Relaxed structures: La5In3

Films of La5In3 were cut with (100) or (101) faces. Each has the bulk's composition, and bare surfaces. The in-plane lattice was held at the bulk's, and all atoms relaxed.

The (100) surface of La5In3 (I4/mcm), 12.7 Å film, relaxed in r2SCAN:
32
Lattice="12.9469 0 0 0 6.3223 0 0 0 25.0416" pbc="T T F"
La 7.535 0 6.796
La 5.412 3.161 6.796
In 10.544 0 7.554
In 2.403 3.161 7.554
La 3.726 0 8.125
La 9.221 3.161 8.125
La 0 1.581 9.061
La 0 4.742 9.061
In 6.473 1.581 9.527
In 6.473 4.742 9.527
La 9.265 0 10.621
La 3.682 3.161 10.621
In 2.075 0 11.171
In 10.872 3.161 11.171
La 5.343 0 12.335
La 7.604 3.161 12.335
La 11.817 0 12.707
La 1.13 3.161 12.707
In 8.549 0 13.871
In 4.398 3.161 13.871
La 2.792 0 14.42
La 10.155 3.161 14.42
In 0 1.581 15.515
In 0 4.742 15.515
La 6.473 1.581 15.98
La 6.473 4.742 15.98
La 10.199 0 16.917
La 2.748 3.161 16.917
In 4.07 0 17.488
In 8.877 3.161 17.488
La 1.061 0 18.246
La 11.886 3.161 18.246

The (100) surface of La5In3 (I4/mcm), 12.7 Å film, relaxed in PBEsol:
32
Lattice="12.741 0 0 0 6.1203 0 0 0 25.0416" pbc="T T F"
La 7.35 0 6.893
La 5.391 3.06 6.893
In 10.375 0 7.56
In 2.366 3.06 7.56
La 3.692 0 8.13
La 9.049 3.06 8.13
La 0 1.53 9.103
La 0 4.59 9.103
In 6.37 1.53 9.618
In 6.37 4.59 9.618
La 9.16 0 10.644
La 3.58 3.06 10.644
In 2.083 0 11.178
In 10.658 3.06 11.178
La 5.283 0 12.41
La 7.458 3.06 12.41
La 11.653 0 12.631
La 1.088 3.06 12.631
In 8.454 0 13.863
In 4.287 3.06 13.863
La 2.79 0 14.398
La 9.951 3.06 14.398
In 0 1.53 15.424
In 0 4.59 15.424
La 6.37 1.53 15.939
La 6.37 4.59 15.939
La 10.063 0 16.912
La 2.678 3.06 16.912
In 4.004 0 17.482
In 8.736 3.06 17.482
La 0.98 0 18.149
La 11.761 3.06 18.149
